Relaxed structures: Pm-3n Mo3Ge(110) on Fm-3m Cu(110)

1 cell of Mo3Ge(110) on 4 of Cu(110), with [001] along [1-10]; the film is strained by +2.4% and +2.4% in the plane and −1.5% along its normal. The learned potential PET-MAD placed the film on the substrate, for up to three pairs of terminations. DFT then relaxed up to 6 Å on each side of the interface, with the rest of the substrate held and the rest of the film rigid, and the same atoms of each slab alone.

The interface (40 Cu, 8 Ge and 24 Mo atoms), relaxed in r2SCAN+rVV10:
72
Lattice="5.0479 0 0 0 7.1388 0 0 0 38.4" pbc="T T F"
Cu 1.266 1.783 6.572
Cu 3.789 1.783 6.572
Cu 1.266 5.352 6.572
Cu 3.789 5.352 6.572
Cu 0.004 3.568 7.707
Cu 2.528 3.568 7.707
Cu 0.004 7.137 7.707
Cu 2.528 7.137 7.707
Cu 1.267 1.785 9.004
Cu 3.791 1.785 9.004
Cu 1.267 5.354 9.004
Cu 3.791 5.354 9.004
Cu 0.001 0 10.239
Cu 2.525 0 10.239
Cu 0.001 3.569 10.239
Cu 2.525 3.569 10.239
Cu 1.262 1.785 11.478
Cu 3.786 1.785 11.478
Cu 1.262 5.354 11.478
Cu 3.786 5.354 11.478
Cu 2.523 3.587 12.726
Cu 5.046 3.587 12.736
Cu 2.521 7.115 12.741
Cu 5.045 7.119 12.751
Cu 1.251 1.724 13.971
Cu 3.789 1.723 13.973
Cu 1.235 5.443 14.091
Cu 3.799 5.443 14.092
Cu 2.514 3.658 15.132
Cu 5.038 3.631 15.161
Cu 2.515 7.08 15.363
Cu 5.038 6.955 15.789
Cu 1.296 1.972 16.32
Cu 3.727 1.973 16.321
Cu 1.281 4.894 16.86
Cu 3.745 4.889 16.862
Cu 2.509 0.261 17.749
Cu 5.035 1.319 18.049
Cu 2.51 2.742 18.329
Cu 5.035 6.19 18.441
Mo 5.034 3.618 19.12
Mo 2.51 5.324 19.231
Mo 1.282 0.818 20.18
Mo 3.738 0.818 20.18
Mo 2.51 3.526 20.849
Mo 5.034 5.263 20.875
Ge 5.034 2.647 21.721
Ge 2.509 6.147 21.797
Mo 2.509 1.739 22.63
Mo 5.033 7.067 22.631
Mo 1.245 4.385 23.48
Mo 3.774 4.385 23.479
Mo 5.034 1.706 24.325
Mo 2.509 7.095 24.337
Ge 2.51 2.611 25.189
Ge 5.032 6.18 25.189
Mo 5.034 3.505 26.045
Mo 2.509 5.287 26.046
Mo 1.248 0.827 26.907
Mo 3.771 0.826 26.907
Mo 2.512 3.519 27.768
Mo 5.036 5.273 27.767
Ge 5.039 2.617 28.605
Ge 2.515 6.178 28.606
Mo 5.037 0.021 29.455
Mo 2.513 1.634 29.459
Mo 1.251 4.397 30.284
Mo 3.777 4.398 30.283
Mo 5.036 1.847 31.16
Mo 2.515 6.948 31.166
Ge 2.513 2.576 31.895
Ge 5.036 6.218 31.895

The strained slab of Pm-3n Mo3Ge(110) alone (8 Ge and 24 Mo atoms), relaxed in r2SCAN+rVV10:
32
Lattice="5.0479 0 0 0 7.1388 0 0 0 25.6" pbc="T T F"
Mo 0.132 3.204 6.506
Mo 2.704 5.59 6.502
Mo 1.254 0.808 7.382
Mo 3.773 0.85 7.385
Mo 2.469 3.585 7.863
Mo 4.991 5.204 7.867
Ge 5.011 2.637 9.005
Ge 2.485 6.155 9.001
Mo 2.493 1.788 9.742
Mo 5.019 7.005 9.742
Mo 1.241 4.403 10.639
Mo 3.764 4.391 10.636
Mo 5.031 1.683 11.493
Mo 2.507 7.11 11.492
Ge 2.505 2.612 12.331
Ge 5.027 6.181 12.331
Mo 5.029 3.505 13.187
Mo 2.503 5.288 13.188
Mo 1.243 0.828 14.049
Mo 3.766 0.827 14.049
Mo 2.506 3.52 14.91
Mo 5.031 5.274 14.91
Ge 5.034 2.618 15.747
Ge 2.509 6.179 15.749
Mo 5.032 0.022 16.597
Mo 2.508 1.634 16.602
Mo 1.246 4.397 17.426
Mo 3.772 4.399 17.425
Mo 5.031 1.847 18.302
Mo 2.51 6.949 18.308
Ge 2.508 2.577 19.037
Ge 5.031 6.219 19.037

The interface (40 Cu, 8 Ge and 24 Mo atoms), relaxed in r2SCAN+rVV10:
72
Lattice="5.0479 0 0 0 7.1388 0 0 0 38.4" pbc="T T F"
Cu 1.266 1.783 6.772
Cu 3.789 1.783 6.772
Cu 1.266 5.352 6.772
Cu 3.789 5.352 6.772
Cu 0.004 3.568 7.907
Cu 2.528 3.568 7.907
Cu 0.004 7.137 7.907
Cu 2.528 7.137 7.907
Cu 1.267 1.785 9.205
Cu 3.791 1.785 9.205
Cu 1.267 5.354 9.205
Cu 3.791 5.354 9.205
Cu 0.001 0 10.44
Cu 2.525 0 10.44
Cu 0.001 3.569 10.44
Cu 2.525 3.569 10.44
Cu 1.262 1.785 11.678
Cu 3.786 1.785 11.678
Cu 1.262 5.354 11.678
Cu 3.786 5.354 11.678
Cu 2.521 0 12.932
Cu 5.045 0 12.932
Cu 2.52 3.57 12.943
Cu 5.044 3.569 12.943
Cu 1.256 1.792 14.219
Cu 3.78 1.788 14.213
Cu 3.779 5.346 14.219
Cu 1.255 5.35 14.213
Cu 2.515 0 15.429
Cu 5.039 0 15.429
Cu 2.514 3.569 15.477
Cu 5.038 3.569 15.477
Cu 3.773 1.835 16.698
Cu 1.249 5.303 16.698
Cu 1.25 1.823 16.753
Cu 3.774 5.314 16.753
Cu 5.031 0 17.858
Cu 2.507 7.137 17.858
Cu 2.511 3.572 18.117
Cu 5.035 3.565 18.117
Ge 3.766 1.727 19.238
Ge 1.242 5.41 19.238
Mo 1.243 1.146 19.909
Mo 3.766 5.991 19.909
Mo 2.506 3.568 20.91
Mo 5.03 3.568 20.91
Mo 3.766 0.794 21.642
Mo 1.242 6.342 21.642
Ge 1.243 1.757 22.532
Ge 3.767 5.379 22.532
Mo 3.767 2.648 23.374
Mo 1.243 4.488 23.374
Mo 2.501 7.138 24.243
Mo 5.025 7.137 24.243
Mo 1.242 2.68 25.08
Mo 3.769 4.455 25.081
Ge 3.767 1.783 25.939
Ge 1.245 5.353 25.939
Mo 1.243 0.89 26.796
Mo 3.768 6.246 26.795
Mo 2.512 3.565 27.66
Mo 5.035 3.569 27.661
Mo 3.765 0.916 28.521
Mo 1.242 6.222 28.52
Ge 1.224 1.81 29.269
Ge 3.744 5.328 29.271
Mo 3.746 2.75 30.367
Mo 1.22 4.384 30.362
Mo 2.471 0.003 30.867
Mo 4.997 0.002 30.866
Mo 1.502 2.375 31.716
Mo 4.056 4.754 31.713

The strained slab of Pm-3n Mo3Ge(110) alone (8 Ge and 24 Mo atoms), relaxed in r2SCAN+rVV10:
32
Lattice="5.0479 0 0 0 7.1388 0 0 0 25.6" pbc="T T F"
Ge 3.754 1.714 6.592
Ge 1.23 5.419 6.591
Mo 1.23 0.968 7.247
Mo 3.754 6.165 7.247
Mo 2.493 3.568 8.169
Mo 5.017 3.566 8.17
Mo 3.76 0.776 9.004
Mo 1.236 6.357 9.004
Ge 1.235 1.781 9.833
Ge 3.758 5.353 9.833
Mo 3.756 2.671 10.699
Mo 1.232 4.463 10.699
Mo 2.494 7.136 11.569
Mo 5.018 7.137 11.569
Mo 1.234 2.679 12.402
Mo 3.76 4.454 12.402
Ge 3.758 1.782 13.26
Ge 1.236 5.352 13.26
Mo 1.234 0.888 14.118
Mo 3.76 6.245 14.117
Mo 2.504 3.564 14.982
Mo 5.027 3.568 14.982
Mo 3.757 0.915 15.843
Mo 1.233 6.221 15.841
Ge 1.215 1.809 16.591
Ge 3.736 5.327 16.593
Mo 3.737 2.749 17.689
Mo 1.212 4.383 17.684
Mo 2.462 0.002 18.189
Mo 4.988 0.001 18.188
Mo 1.493 2.374 19.038
Mo 4.047 4.753 19.035

The interface (40 Cu, 8 Ge and 24 Mo atoms), relaxed in r2SCAN+rVV10:
72
Lattice="5.0479 0 0 0 7.1388 0 0 0 40.32" pbc="T T F"
Cu 1.266 1.783 7.367
Cu 3.789 1.783 7.367
Cu 1.266 5.352 7.367
Cu 3.789 5.352 7.367
Cu 0.004 3.568 8.502
Cu 2.528 3.568 8.502
Cu 0.004 7.137 8.502
Cu 2.528 7.137 8.502
Cu 1.267 1.785 9.799
Cu 3.791 1.785 9.799
Cu 1.267 5.354 9.799
Cu 3.791 5.354 9.799
Cu 0.001 0 11.034
Cu 2.525 0 11.034
Cu 0.001 3.569 11.034
Cu 2.525 3.569 11.034
Cu 1.262 1.785 12.273
Cu 3.786 1.785 12.273
Cu 1.262 5.354 12.273
Cu 3.786 5.354 12.273
Cu 2.523 3.569 13.542
Cu 5.046 3.57 13.542
Cu 2.523 7.137 13.528
Cu 5.047 7.137 13.525
Cu 1.26 1.79 14.813
Cu 3.784 1.792 14.809
Cu 1.261 5.345 14.809
Cu 3.783 5.344 14.829
Cu 2.526 0.008 16.022
Cu 5.038 0.006 16.013
Cu 2.525 3.557 16.081
Cu 5.042 3.558 16.081
Cu 3.785 1.828 17.339
Cu 1.259 5.312 17.27
Cu 1.259 1.827 17.369
Cu 3.78 5.298 17.368
Cu 2.551 0.048 18.443
Cu 5.03 0.035 18.425
Cu 2.534 3.484 18.716
Cu 5.02 3.496 18.718
Ge 1.277 5.417 19.727
Mo 3.805 5.907 20.336
Mo 1.232 1.201 20.389
Mo 0.036 3.592 21.385
Mo 2.534 3.597 21.383
Mo 3.806 0.91 21.877
Mo 1.281 6.421 22.067
Ge 3.809 5.457 22.943
Ge 1.285 1.788 22.978
Mo 3.805 2.661 23.762
Mo 1.285 4.516 23.79
Mo 0.01 0.028 24.646
Mo 2.551 0.028 24.648
Mo 1.281 2.705 25.493
Mo 3.808 4.479 25.494
Ge 3.806 1.807 26.352
Ge 1.284 5.377 26.352
Mo 1.282 0.914 27.209
Mo 3.807 6.271 27.208
Mo 0.025 3.602 28.06
Mo 2.536 3.602 28.059
Mo 3.808 0.908 28.906
Mo 1.282 6.257 28.953
Ge 1.286 1.845 29.725
Ge 3.808 5.385 29.718
Mo 3.807 2.801 30.609
Mo 1.283 4.451 30.785
Mo 2.581 0.057 31.365
Mo 5.038 0.06 31.361
Mo 3.81 4.585 32.176
Mo 1.287 2.42 32.264
Ge 3.809 1.857 33.058

The strained slab of Pm-3n Mo3Ge(110) alone (8 Ge and 24 Mo atoms), relaxed in r2SCAN+rVV10:
32
Lattice="5.0479 0 0 0 7.1388 0 0 0 26.88" pbc="T T F"
Ge 1.284 5.497 6.742
Mo 3.808 6.024 7.503
Mo 1.268 1.012 7.555
Mo 0.06 3.674 8.416
Mo 2.503 3.676 8.418
Mo 3.806 0.915 8.958
Mo 1.28 6.415 9.189
Ge 1.282 1.839 10.049
Ge 3.806 5.444 10.062
Mo 3.806 2.682 10.83
Mo 1.282 4.524 10.898
Mo 0.012 0.05 11.741
Mo 2.55 0.05 11.741
Mo 1.28 2.714 12.581
Mo 3.807 4.488 12.582
Ge 3.805 1.816 13.44
Ge 1.283 5.386 13.44
Mo 1.281 0.923 14.297
Mo 3.807 6.28 14.296
Mo 0.025 3.611 15.148
Mo 2.535 3.611 15.148
Mo 3.807 0.917 15.994
Mo 1.282 6.266 16.041
Ge 1.285 1.855 16.814
Ge 3.807 5.394 16.807
Mo 3.807 2.81 17.697
Mo 1.282 4.46 17.874
Mo 5.038 0.069 18.449
Mo 2.58 0.067 18.453
Mo 3.809 4.594 19.264
Mo 1.286 2.429 19.352
Ge 3.809 1.866 20.147
